Relaxed structures from a DFT study of interstitial H in amorphous In-Ga-Zn oxide (In:Ga:Zn = 1:2:1)

They can include metastable forms and reference structures, such as a clean host or a free molecule. Learned potentials proposed many of the starting structures, and made any amorphous part.

A periodic cell (Ga36HIn18O99Zn18, charge -1), relaxed in r2SCAN:
172
Lattice="12.8074 0 0 0 12.8074 0 0 0 12.8074" pbc="T T T"
O 2.694 11.805 0.081
O 10.214 0.063 0.219
O 4.031 8.454 0.247
O 11.47 10.214 0.229
O 8.601 2.514 0.333
Ga 1.296 5.723 0.308
Zn 5.829 9.423 0.512
In 4.681 6.145 0.645
Ga 8.452 12.192 0.568
O 6.88 6.538 0.726
O 8.555 10.336 0.736
O 5.623 11.38 0.732
O 2.637 1.879 0.77
Ga 11.037 5.673 0.758
O 0.419 12.693 0.77
O 11.191 7.571 0.98
O 5.673 1.566 1.195
O 1.072 9.314 1.161
Zn 11.831 1.193 1.42
O 12.701 5.242 1.421
O 2.676 6.226 1.423
In 4.234 2.994 1.608
Ga 2.054 0.402 1.698
O 9.575 5.047 1.679
Ga 9.212 3.224 1.909
In 12.524 10.844 1.949
O 5.257 4.739 2.103
Zn 8.11 6.326 2.121
O 7.904 12.798 2.188
O 6.471 8.96 2.287
In 2.444 8.087 2.433
Ga 8.183 9.542 2.382
In 5.744 12.548 2.528
O 10.741 2.398 2.554
O 3.508 12.621 2.694
Ga 10.874 7.831 2.824
O 9.04 7.944 2.774
O 11.336 12.418 2.848
O 0.845 1.22 3.013
O 7.999 2.989 3.251
Zn 0.293 5.675 3.274
O 11.489 9.474 3.306
O 3.376 9.74 3.306
Zn 9.468 12.615 3.322
O 3.307 2.833 3.485
O 1.016 11.421 3.552
Ga 5.518 5.517 3.705
O 4.423 7.089 3.73
O 1.149 7.291 3.814
O 8.934 10.621 3.752
Ga 1.539 2.672 3.93
O 7.374 5.782 3.914
O 11.352 6.445 3.903
Ga 2.825 11.391 3.927
O 0.186 3.893 4.006
In 5.221 9.053 4.025
O 6.108 11.009 4.132
O 5.836 1.082 4.221
Ga 11.404 2.949 4.173
Ga 12.636 12.729 4.213
Ga 7.513 1.71 4.53
Zn 8.327 4.244 4.714
Ga 10.607 10.128 4.784
O 8.988 0.695 4.987
O 10.232 4.069 5.101
O 11.951 1.44 5.15
In 4.077 1.763 5.176
O 4.756 4.759 5.167
Ga 7.696 10.384 5.19
Zn 3.401 6.181 5.257
Zn 7.918 7.003 5.316
O 6.91 8.63 5.368
O 3.623 12.354 5.377
Ga 10.897 5.721 5.543
O 11.556 11.546 5.501
O 1.925 2.162 5.657
H 1.92 5.835 5.672
O 7.279 3.032 5.898
In 0.705 7.496 5.907
O 1.579 9.464 5.958
Zn 5.244 11.487 5.985
O 9.309 9.755 6.082
O 9.628 6.897 6.158
O 11.8 8.892 6.176
O 4.556 9.601 6.221
O 1.043 12.187 6.285
In 10.533 0.603 6.539
O 7.083 11.496 6.509
O 12.35 5.737 6.647
Ga 0.136 10.539 6.578
Ga 0.88 1.17 6.814
O 6.938 6.067 6.877
O 3.983 7.154 6.908
O 4.579 2.528 7.045
In 5.73 4.296 6.967
Ga 10.175 8.431 7.018
Ga 2.988 8.955 7.132
Zn 2.836 12.137 7.177
In 5.902 8.062 7.255
Zn 7.766 2.337 7.644
O 9.703 2.212 7.704
O 12.214 1.148 7.848
O 1.726 7.645 7.939
O 2.307 1.185 8.044
Zn 2.963 3.129 7.978
Ga 7.919 11.904 8.03
O 9.728 12.117 7.992
O 1.895 4.72 8.119
O 4.721 12.216 8.249
Ga 0.107 5.019 8.316
Ga 3.104 6.207 8.344
O 2.728 10.467 8.291
Ga 7.941 5.96 8.524
O 12.7 10.4 8.512
O 7.297 4.005 8.636
O 4.593 5.038 8.605
O 7.544 7.835 8.616
O 9.765 5.565 8.67
O 7.517 0.782 8.824
Zn 10.25 3.695 8.773
O 10.171 8.641 8.82
O 4.824 8.858 8.888
Ga 4.503 10.645 9.172
Zn 9.53 0.909 9.256
O 12.456 6.338 9.447
O 7.151 10.957 9.436
In 3.745 0.815 9.53
O 12.128 3.61 9.476
Zn 12.502 1.438 9.678
Ga 11.323 9.864 9.661
Ga 1.387 10.771 9.66
O 3.489 2.834 10.029
O 3.041 6.729 10.149
In 1.115 7.587 10.141
In 8.086 9.241 10.071
In 10.56 6.812 10.224
O 2.343 12.234 10.263
Zn 6.694 12.652 10.381
O 9.328 2.854 10.463
Ga 7.806 3.844 10.455
O 7.851 5.688 10.525
O 10.829 0.682 10.631
In 4.767 4.447 10.618
O 9.974 10.618 10.738
O 1.909 9.405 10.795
In 4.456 8.191 10.878
O 11.918 8.554 10.871
O 4.505 10.463 11.003
O 12.758 11.499 10.975
O 5.021 0.461 11.16
O 0.888 1.509 11.159
O 6.398 3.169 11.391
Ga 12.099 3.939 11.378
O 5.36 6.295 11.433
O 9.086 7.853 11.44
O 6.57 8.673 11.54
Ga 11.075 11.84 11.687
In 2.322 2.862 11.79
O 1.025 4.459 11.782
O 10.974 5.375 11.758
Ga 7.245 6.91 11.792
Ga 1.251 12.595 11.797
O 7.698 0.335 11.97
Ga 9.966 1.819 11.969
O 0.862 7.234 12.23
Ga 4.448 11.88 12.227
Zn 9.824 9.265 12.528
O 11.463 2.695 12.602
O 3.843 4.199 12.572
Zn 2.516 9.775 12.632
Ga 6.856 1.881 12.677
Ga 12.524 8.589 12.733

A periodic cell (Ga36HIn18O99Zn18, charge -1), relaxed in HSE06:
172
Lattice="12.8074 0 0 0 12.8074 0 0 0 12.8074" pbc="T T T"
O 2.692 11.81 0.069
O 10.213 0.072 0.189
O 4.044 8.442 0.226
O 11.493 10.208 0.226
O 8.61 2.513 0.329
Ga 1.295 5.738 0.314
Zn 5.816 9.421 0.518
In 4.67 6.145 0.647
Ga 8.46 12.2 0.558
O 6.87 6.529 0.73
O 8.568 10.348 0.728
O 5.606 11.38 0.745
O 2.65 1.884 0.775
Ga 11.042 5.683 0.759
O 0.428 12.688 0.768
O 11.21 7.568 0.986
O 5.678 1.584 1.2
O 1.081 9.309 1.171
Zn 11.838 1.198 1.404
O 12.704 5.248 1.421
O 2.673 6.263 1.418
In 4.238 2.997 1.618
Ga 2.057 0.404 1.688
O 9.576 5.049 1.663
Ga 9.22 3.229 1.901
In 12.528 10.841 1.941
O 5.226 4.754 2.114
Zn 8.113 6.332 2.12
O 7.9 12.786 2.177
O 6.482 8.976 2.288
Ga 8.193 9.553 2.368
O 10.756 2.419 2.535
In 2.417 8.096 2.459
In 5.746 12.552 2.524
O 9.048 7.956 2.741
O 3.502 12.61 2.687
Ga 10.875 7.842 2.816
O 11.32 12.408 2.82
O 0.831 1.226 2.984
O 8.012 2.979 3.243
Zn 0.286 5.669 3.277
O 11.489 9.48 3.303
O 3.369 9.733 3.321
Zn 9.45 12.605 3.33
O 3.311 2.814 3.488
O 1.01 11.442 3.555
Ga 5.52 5.532 3.708
O 4.438 7.105 3.743
O 1.161 7.271 3.836
O 8.933 10.615 3.753
Ga 1.542 2.65 3.925
O 7.375 5.785 3.917
O 11.353 6.46 3.899
Ga 2.82 11.393 3.923
O 0.203 3.883 4.008
In 5.228 9.057 4.013
O 6.111 11.001 4.131
O 5.836 1.075 4.216
Ga 11.413 2.958 4.156
Ga 12.604 12.742 4.17
Ga 7.507 1.714 4.526
Zn 8.331 4.235 4.701
Ga 10.623 10.136 4.785
O 8.981 0.701 4.987
O 11.929 1.433 5.116
O 10.243 4.081 5.075
In 4.073 1.743 5.174
O 4.766 4.787 5.173
Ga 7.702 10.37 5.191
Zn 3.418 6.206 5.273
Zn 7.897 6.994 5.343
O 6.901 8.629 5.377
O 3.627 12.339 5.377
Ga 10.897 5.729 5.532
O 11.583 11.549 5.489
O 1.923 2.091 5.628
H 1.926 5.863 5.718
O 7.277 3.036 5.888
In 0.704 7.488 5.921
O 1.571 9.441 5.968
Zn 5.249 11.457 5.97
O 9.322 9.745 6.065
O 9.626 6.891 6.157
O 11.803 8.888 6.176
O 4.547 9.584 6.23
O 1.066 12.151 6.378
In 10.543 0.637 6.529
O 7.083 11.463 6.519
O 12.339 5.741 6.65
Ga 0.138 10.528 6.587
Ga 0.913 1.141 6.838
O 6.92 6.068 6.897
O 3.989 7.158 6.948
O 4.58 2.546 7.008
In 5.723 4.303 6.964
Ga 10.18 8.425 7.009
Ga 2.976 8.939 7.134
Zn 2.866 12.116 7.196
In 5.893 8.079 7.263
Zn 7.77 2.348 7.637
O 9.707 2.233 7.696
O 12.225 1.193 7.829
O 1.718 7.631 7.944
Zn 3.003 3.145 8.019
Ga 7.934 11.902 8.02
O 9.734 12.147 7.952
O 2.335 1.212 8.053
O 1.891 4.721 8.127
Ga 0.111 5.035 8.317
O 2.716 10.424 8.312
O 4.692 12.196 8.283
Ga 3.1 6.199 8.358
Ga 7.931 5.965 8.534
O 12.681 10.383 8.519
O 7.292 4.009 8.633
O 4.564 4.989 8.62
O 7.537 7.835 8.605
O 9.749 5.575 8.695
O 7.521 0.778 8.803
Zn 10.248 3.706 8.786
O 10.166 8.633 8.808
O 4.868 8.87 8.918
Zn 9.53 0.917 9.231
Ga 4.447 10.63 9.201
O 12.128 3.632 9.48
O 12.457 6.346 9.452
O 7.217 10.967 9.45
In 3.721 0.8 9.557
Zn 12.502 1.457 9.676
Ga 11.31 9.841 9.659
Ga 1.357 10.762 9.661
O 3.501 2.816 10.067
O 3.045 6.758 10.144
In 1.117 7.585 10.143
In 8.056 9.218 10.063
In 10.563 6.818 10.227
O 2.332 12.212 10.249
Ga 7.797 3.846 10.447
Zn 6.704 12.658 10.369
O 9.316 2.863 10.46
O 7.822 5.686 10.526
O 10.823 0.701 10.611
In 4.771 4.427 10.638
O 9.99 10.623 10.735
O 1.842 9.41 10.813
In 4.482 8.172 10.881
O 11.893 8.542 10.878
O 4.475 10.441 11.026
O 12.75 11.528 10.966
O 5.018 0.43 11.148
O 0.92 1.503 11.145
O 6.402 3.166 11.393
Ga 12.107 3.962 11.375
O 5.348 6.274 11.444
O 9.077 7.86 11.422
O 6.57 8.656 11.54
Ga 11.073 11.863 11.657
In 2.319 2.866 11.809
O 1.031 4.458 11.803
O 10.98 5.387 11.76
Ga 7.239 6.9 11.802
Ga 1.255 12.591 11.792
O 7.684 0.34 11.977
Ga 9.971 1.834 11.953
O 0.854 7.233 12.223
Ga 4.446 11.872 12.232
Zn 9.832 9.295 12.489
O 11.475 2.696 12.572
O 3.84 4.197 12.585
Zn 2.526 9.763 12.623
Ga 6.865 1.886 12.685
Ga 12.528 8.59 12.731

A periodic cell (Ga36HIn18O99Zn18, charge -1), relaxed in r2SCAN:
172
Lattice="12.8074 0 0 0 12.8074 0 0 0 12.8074" pbc="T T T"
O 2.626 11.719 0.009
O 10.05 0.12 0.152
Ga 12.549 8.376 0.158
Ga 1.617 5.453 0.345
O 4.132 8.531 0.309
O 8.508 2.611 0.358
Zn 5.973 9.527 0.429
O 11.421 9.864 0.492
Ga 8.293 12.253 0.532
O 2.601 1.845 0.741
O 7.021 6.596 0.748
O 8.501 10.399 0.712
O 5.606 11.451 0.686
O 0.352 12.571 0.72
Ga 11.251 5.483 0.88
In 4.823 6.391 0.858
O 5.575 1.681 1.188
O 11.394 7.309 1.221
O 1.113 9.245 1.315
Zn 11.79 1.197 1.371
O 0.148 4.988 1.47
Ga 1.973 0.357 1.598
In 4.103 3.095 1.599
O 2.808 6.237 1.558
O 9.703 5.003 1.767
Ga 9.191 3.217 1.943
In 12.462 10.797 1.998
O 5.326 4.726 2.067
Zn 8.269 6.314 2.109
O 7.823 0.048 2.174
O 6.56 9.016 2.201
Ga 8.27 9.573 2.379
In 2.505 8.057 2.501
In 5.672 12.641 2.466
O 10.711 2.387 2.564
O 3.421 12.617 2.644
O 0.706 1.247 2.838
O 9.11 7.963 2.818
O 11.23 12.407 2.756
Ga 10.932 7.824 2.934
O 7.93 3.002 3.235
Zn 0.46 5.592 3.282
Zn 9.383 12.623 3.314
O 3.348 9.748 3.374
O 3.217 2.884 3.487
O 4.598 7.157 3.489
O 11.575 9.444 3.494
O 0.934 11.499 3.609
Ga 5.595 5.527 3.67
O 8.985 10.631 3.771
Ga 1.45 2.583 3.877
O 7.423 5.827 3.897
In 5.305 9.105 3.886
Ga 2.748 11.414 3.901
O 11.675 6.563 4.047
O 6.156 11.06 4.047
Ga 12.473 0.008 4.106
O 0.202 3.879 4.122
O 1.719 6.887 4.116
O 5.75 1.077 4.221
Ga 11.358 3.031 4.172
Ga 7.43 1.737 4.497
Zn 8.335 4.269 4.681
O 10.212 4.279 4.892
Ga 10.644 10.171 4.944
O 8.853 0.663 4.991
Zn 3.362 6.352 5.023
O 11.834 1.479 5.08
O 4.688 4.944 5.134
In 3.983 1.743 5.157
Zn 8.082 7.056 5.249
O 6.982 8.638 5.242
Ga 7.716 10.42 5.183
O 3.576 12.307 5.362
O 1.839 1.813 5.502
O 11.566 11.69 5.515
In 0.298 7.527 5.724
O 7.193 3.109 5.817
Ga 11.102 5.693 5.755
Zn 5.241 11.507 5.775
O 1.47 9.33 5.975
O 4.618 9.534 6.073
O 9.756 6.959 6.172
O 9.238 9.862 6.176
O 11.638 9.148 6.323
In 10.476 0.618 6.512
O 6.959 11.408 6.549
O 1.149 12.015 6.674
O 3.768 7.155 6.824
Ga 0.124 10.498 6.753
Ga 0.896 1.041 6.888
O 4.527 2.628 6.934
In 5.69 4.38 6.913
O 6.894 6.187 6.87
Ga 3.013 8.925 6.901
O 11.773 4.523 7.034
In 5.975 8.126 7.124
Ga 9.955 8.507 7.222
Zn 2.987 12.002 7.237
O 9.605 2.271 7.58
Zn 7.67 2.398 7.553
O 12.155 1.113 7.8
O 1.893 4.774 7.999
H 0.941 7.528 7.955
Ga 7.812 11.994 8.008
O 9.599 12.241 8.034
O 2.259 1.363 8.1
Zn 3.046 3.196 8.071
O 3.056 10.234 8.227
Zn 10.359 3.853 8.299
O 7.925 8.065 8.299
O 4.662 12.269 8.326
Ga 0.114 4.803 8.416
Ga 3.109 6.185 8.354
O 1.795 7.769 8.356
O 7.285 4.076 8.505
Ga 7.958 6.073 8.474
O 4.572 5.025 8.598
O 0.112 10.16 8.674
O 7.359 0.871 8.752
O 9.729 5.64 8.751
O 5.164 8.758 8.927
O 10.383 8.689 8.989
Ga 4.98 10.612 9.13
Zn 9.381 1.15 9.205
O 12.521 6.285 9.398
O 7 11.017 9.424
Ga 1.765 10.36 9.537
In 3.498 0.742 9.615
Zn 12.419 1.454 9.633
O 12.065 3.491 9.575
In 8.159 9.293 10.02
Ga 11.57 9.846 9.961
O 3.447 2.866 10.095
O 3.127 6.519 10.225
O 2.129 12.022 10.17
Zn 6.551 0.079 10.338
Ga 7.648 3.928 10.339
In 10.628 6.81 10.27
O 7.617 5.803 10.378
O 9.116 2.862 10.455
In 1.158 7.307 10.463
O 10.7 0.805 10.553
In 4.523 4.637 10.729
O 9.892 10.55 10.8
In 4.437 8.226 10.902
O 2.125 9.165 10.898
O 4.544 10.464 10.925
O 0.843 1.309 11.106
O 12.041 8.395 11.077
O 12.415 11.325 11.075
O 4.842 0.486 11.167
O 6.259 3.328 11.4
Ga 12.02 3.906 11.393
O 9.097 7.83 11.452
O 6.629 8.725 11.483
Ga 10.789 12.03 11.517
O 5.325 6.368 11.615
O 0.96 4.408 11.688
Ga 1.069 12.357 11.709
In 2.179 2.748 11.76
Ga 7.28 6.966 11.793
Ga 9.811 1.927 11.949
O 11.01 5.384 11.853
O 7.548 0.457 11.955
Ga 4.388 11.834 12.183
O 1.008 7.074 12.494
Zn 9.785 9.305 12.514
O 11.381 2.661 12.62
Ga 6.765 2.047 12.685
O 3.433 4.337 12.667
Zn 2.521 9.705 12.772

A periodic cell (Ga36HIn18O99Zn18, charge -1), relaxed in HSE06:
172
Lattice="12.8074 0 0 0 12.8074 0 0 0 12.8074" pbc="T T T"
O 2.632 11.759 0.006
O 10.078 0.093 0.149
Ga 12.503 8.473 0.118
O 4.019 8.48 0.327
O 8.558 2.554 0.354
Ga 1.361 5.574 0.406
O 11.436 9.994 0.424
Zn 5.859 9.438 0.494
Ga 8.34 12.217 0.538
In 4.753 6.071 0.678
O 6.916 6.515 0.726
O 8.523 10.372 0.729
O 5.567 11.387 0.726
O 0.376 12.606 0.732
O 2.613 1.879 0.784
Ga 11.096 5.592 0.849
O 11.256 7.429 1.137
O 5.641 1.604 1.186
O 1.1 9.242 1.304
Zn 11.837 1.236 1.403
O 2.764 6.129 1.44
O 12.762 5.11 1.51
Ga 1.994 0.37 1.612
In 4.194 2.992 1.64
O 9.589 5.036 1.721
Ga 9.194 3.226 1.933
In 12.48 10.823 1.993
O 5.301 4.681 2.14
Zn 8.149 6.352 2.13
O 6.54 8.996 2.244
O 7.838 12.802 2.172
In 2.629 8.027 2.369
Ga 8.237 9.585 2.391
In 5.7 12.586 2.488
O 10.731 2.438 2.564
O 3.433 12.604 2.647
O 9.064 7.97 2.814
O 11.246 12.431 2.762
O 0.732 1.254 2.867
Ga 10.883 7.856 2.905
O 7.951 2.998 3.237
Zn 0.41 5.626 3.319
Zn 9.391 12.633 3.326
O 11.518 9.485 3.432
O 3.357 9.732 3.358
O 3.257 2.837 3.501
O 4.544 7.17 3.511
O 0.942 11.503 3.601
Ga 5.554 5.561 3.691
O 8.951 10.638 3.786
Ga 1.486 2.592 3.891
O 7.388 5.837 3.936
In 5.288 9.092 3.932
Ga 2.76 11.393 3.892
O 11.631 6.616 4.025
O 1.734 6.927 4.007
Ga 12.486 0.012 4.114
O 0.229 3.883 4.095
O 6.14 11.032 4.08
O 5.772 1.076 4.208
Ga 11.382 3.043 4.177
Ga 7.439 1.747 4.51
Zn 8.349 4.274 4.668
O 10.238 4.296 4.894
Ga 10.618 10.21 4.894
O 8.885 0.705 4.989
Zn 3.329 6.4 5.038
O 11.861 1.493 5.091
In 4.004 1.711 5.16
O 4.662 4.988 5.163
Ga 7.703 10.394 5.21
Zn 8.048 7.043 5.326
O 6.95 8.629 5.308
O 3.589 12.3 5.358
O 1.862 1.877 5.535
O 11.536 11.709 5.493
In 0.35 7.546 5.647
O 7.214 3.114 5.833
Ga 11.118 5.714 5.758
Zn 5.235 11.465 5.831
O 1.487 9.347 5.968
O 4.604 9.524 6.125
O 9.765 6.956 6.195
O 11.678 9.168 6.236
O 9.254 9.824 6.154
In 10.491 0.639 6.516
O 6.993 11.443 6.541
O 1.113 12.055 6.584
Ga 0.135 10.522 6.704
Ga 0.886 1.069 6.87
O 4.537 2.64 6.912
In 5.689 4.381 6.898
O 6.892 6.165 6.89
O 3.741 7.161 6.857
Ga 2.991 8.941 6.964
O 11.789 4.561 7.057
Ga 10.108 8.521 7.14
In 5.932 8.09 7.185
Zn 2.95 12.068 7.231
O 9.63 2.271 7.604
Zn 7.698 2.408 7.58
O 12.176 1.155 7.82
H 0.912 7.565 7.907
O 2.32 1.278 8.044
Zn 3.032 3.16 8.033
O 1.914 4.77 8.035
Ga 7.831 11.98 8.022
O 9.619 12.234 8.008
O 2.969 10.308 8.23
Zn 10.4 3.851 8.318
O 1.751 7.806 8.321
O 4.678 12.255 8.334
Ga 0.134 4.833 8.434
Ga 3.116 6.19 8.395
Ga 7.926 6.052 8.531
O 7.73 7.979 8.464
O 7.278 4.067 8.551
O 4.599 5.045 8.605
O 0.039 10.226 8.625
O 7.407 0.855 8.772
O 9.707 5.621 8.773
O 10.331 8.682 8.929
O 5.029 8.773 8.922
Ga 4.904 10.61 9.15
Zn 9.444 1.105 9.21
O 12.515 6.308 9.409
O 7.001 10.988 9.419
Ga 1.668 10.445 9.535
In 3.526 0.729 9.619
O 12.143 3.522 9.62
Zn 12.461 1.473 9.668
Ga 11.507 9.858 9.9
O 3.476 2.829 10.044
In 8.103 9.275 10.055
O 3.076 6.619 10.217
O 2.133 12.073 10.172
Zn 6.572 0.044 10.335
In 10.605 6.812 10.253
Ga 7.782 3.884 10.354
In 1.128 7.391 10.424
O 9.238 2.833 10.459
O 7.686 5.734 10.459
O 10.76 0.761 10.572
In 4.735 4.48 10.644
O 9.902 10.556 10.778
In 4.419 8.204 10.91
O 1.997 9.25 10.887
O 11.964 8.432 11.034
O 4.507 10.438 10.95
O 12.48 11.348 11.047
O 0.933 1.382 11.124
O 4.864 0.451 11.168
O 6.384 3.21 11.342
Ga 12.081 3.904 11.441
O 9.071 7.837 11.443
O 5.325 6.328 11.493
O 6.58 8.694 11.525
Ga 10.853 11.981 11.555
Ga 1.093 12.419 11.719
In 2.318 2.788 11.791
O 1.031 4.389 11.834
O 11.036 5.383 11.829
Ga 7.248 6.941 11.797
O 7.568 0.381 11.963
Ga 9.887 1.882 11.959
Ga 4.401 11.821 12.203
O 0.898 7.144 12.45
Zn 9.793 9.296 12.512
O 11.434 2.643 12.628
O 3.838 4.157 12.588
Ga 6.823 1.972 12.681
Zn 2.473 9.749 12.731

A periodic cell (Ga36HIn18O99Zn18, charge -1), relaxed in r2SCAN:
172
Lattice="12.8074 0 0 0 12.8074 0 0 0 12.8074" pbc="T T T"
O 2.633 11.701 0.004
Ga 12.516 8.47 0.087
O 10.11 0.099 0.222
O 4.085 8.467 0.249
O 8.551 2.561 0.381
Ga 1.353 5.626 0.379
Zn 5.91 9.442 0.445
O 11.469 10.03 0.398
Ga 8.363 12.212 0.562
In 4.716 6.208 0.661
O 6.92 6.626 0.701
O 8.539 10.353 0.747
O 5.582 11.387 0.698
O 0.377 12.606 0.749
O 2.626 1.882 0.757
Ga 11.102 5.615 0.869
O 11.192 7.484 1.118
O 5.629 1.629 1.181
O 1.099 9.209 1.338
Zn 11.805 1.224 1.419
O 12.778 5.216 1.544
O 2.726 6.174 1.472
Ga 1.986 0.403 1.605
In 4.186 3.057 1.602
O 9.586 5.038 1.72
Ga 9.193 3.226 1.965
In 12.482 10.811 2.02
O 5.305 4.756 2.075
Zn 8.13 6.295 2.074
O 7.848 0.004 2.189
O 6.509 9.027 2.241
Ga 8.217 9.582 2.411
In 2.509 7.981 2.53
In 5.703 12.614 2.47
O 10.716 2.417 2.608
O 3.439 12.618 2.611
O 11.257 12.429 2.791
O 0.746 1.243 2.893
Ga 10.89 7.827 2.934
O 9.025 7.939 2.942
O 7.928 3.052 3.255
Zn 9.406 12.625 3.343
Zn 0.389 5.689 3.412
O 3.245 2.866 3.468
O 4.503 7.192 3.513
O 11.494 9.47 3.455
O 3.212 9.722 3.53
Ga 5.536 5.583 3.665
O 0.93 11.472 3.666
O 8.947 10.641 3.785
Ga 1.476 2.63 3.885
O 7.369 5.86 3.894
In 5.233 9.129 3.935
Ga 2.766 11.489 3.894
O 11.493 6.476 3.966
Ga 12.494 0.016 4.143
O 0.2 3.897 4.09
O 6.078 11.078 4.082
O 5.772 1.116 4.189
Ga 11.357 3.058 4.221
O 1.688 6.918 4.205
Ga 7.443 1.776 4.51
Zn 8.311 4.338 4.716
Zn 8.268 7.297 4.869
O 8.882 0.713 4.99
O 10.191 4.267 4.969
H 1.784 9.455 5.046
Ga 10.632 10.117 4.976
O 11.883 1.495 5.13
O 4.656 4.92 5.113
Zn 3.316 6.336 5.065
In 4.018 1.775 5.152
O 6.959 8.668 5.225
Ga 7.675 10.464 5.179
O 3.58 12.362 5.36
O 1.868 1.949 5.547
O 11.486 11.698 5.526
Ga 11.104 5.751 5.745
O 7.206 3.119 5.851
Zn 5.205 11.502 5.89
O 1.558 9.351 5.985
O 9.695 6.983 6.124
O 4.608 9.547 6.141
O 9.204 9.834 6.167
In 0.324 7.464 6.363
O 11.68 9.185 6.366
In 10.468 0.658 6.528
O 6.996 11.516 6.517
O 1.088 12.075 6.519
O 3.895 7.103 6.811
Ga 12.764 10.668 6.768
Ga 0.874 1.111 6.854
In 5.672 4.388 6.902
O 6.875 6.134 6.93
O 4.558 2.611 6.955
O 11.786 4.519 7.031
In 5.997 8.053 7.083
Ga 3.089 8.86 7.114
Zn 2.917 12.092 7.221
Ga 9.725 8.451 7.277
O 9.609 2.263 7.632
Zn 7.668 2.389 7.587
O 12.177 1.118 7.844
O 2.328 1.248 8.025
Zn 3.026 3.161 8.028
O 1.892 4.739 8.005
Ga 7.848 11.999 8.013
O 9.641 12.224 8.038
O 1.779 7.731 8.072
O 2.973 10.351 8.229
Zn 10.385 3.859 8.281
Ga 3.081 6.2 8.337
O 7.934 8.07 8.283
O 4.724 12.26 8.257
Ga 0.116 4.795 8.432
Ga 7.951 6.004 8.464
O 7.287 4.044 8.565
O 4.543 5.01 8.594
O 0.063 10.289 8.643
O 9.744 5.659 8.702
O 7.415 0.858 8.803
O 5.071 8.774 8.831
O 10.332 8.727 8.977
Ga 4.971 10.622 9.094
Zn 9.442 1.116 9.251
O 12.492 6.283 9.394
O 7.021 10.99 9.399
In 3.615 0.749 9.575
O 12.114 3.502 9.628
Ga 1.699 10.52 9.552
Zn 12.444 1.457 9.686
Ga 11.517 9.907 9.909
O 3.468 2.823 10.039
In 8.188 9.307 10.039
O 3.067 6.642 10.171
O 2.178 12.142 10.188
In 10.613 6.815 10.259
In 1.121 7.463 10.261
Zn 6.619 0.009 10.37
Ga 7.774 3.902 10.368
O 7.719 5.777 10.401
O 9.241 2.858 10.484
O 10.745 0.758 10.618
In 4.7 4.511 10.64
In 4.422 8.224 10.838
O 9.913 10.588 10.823
O 2.027 9.274 10.856
O 4.533 10.452 10.886
O 11.981 8.461 11.01
O 12.506 11.373 11.041
O 4.907 0.448 11.17
O 0.867 1.395 11.168
O 6.375 3.248 11.37
O 6.613 8.729 11.446
Ga 12.05 3.905 11.451
O 5.349 6.353 11.456
O 9.092 7.84 11.455
Ga 10.889 11.983 11.627
Ga 1.116 12.432 11.735
In 2.282 2.804 11.77
O 0.993 4.405 11.839
O 11.014 5.394 11.845
Ga 7.258 6.97 11.754
O 7.617 0.392 11.976
Ga 9.877 1.892 11.987
Ga 4.394 11.801 12.176
O 0.922 7.177 12.353
Zn 9.821 9.273 12.545
O 3.771 4.23 12.573
Ga 6.824 1.982 12.683
O 11.414 2.665 12.678
Zn 2.483 9.675 12.751
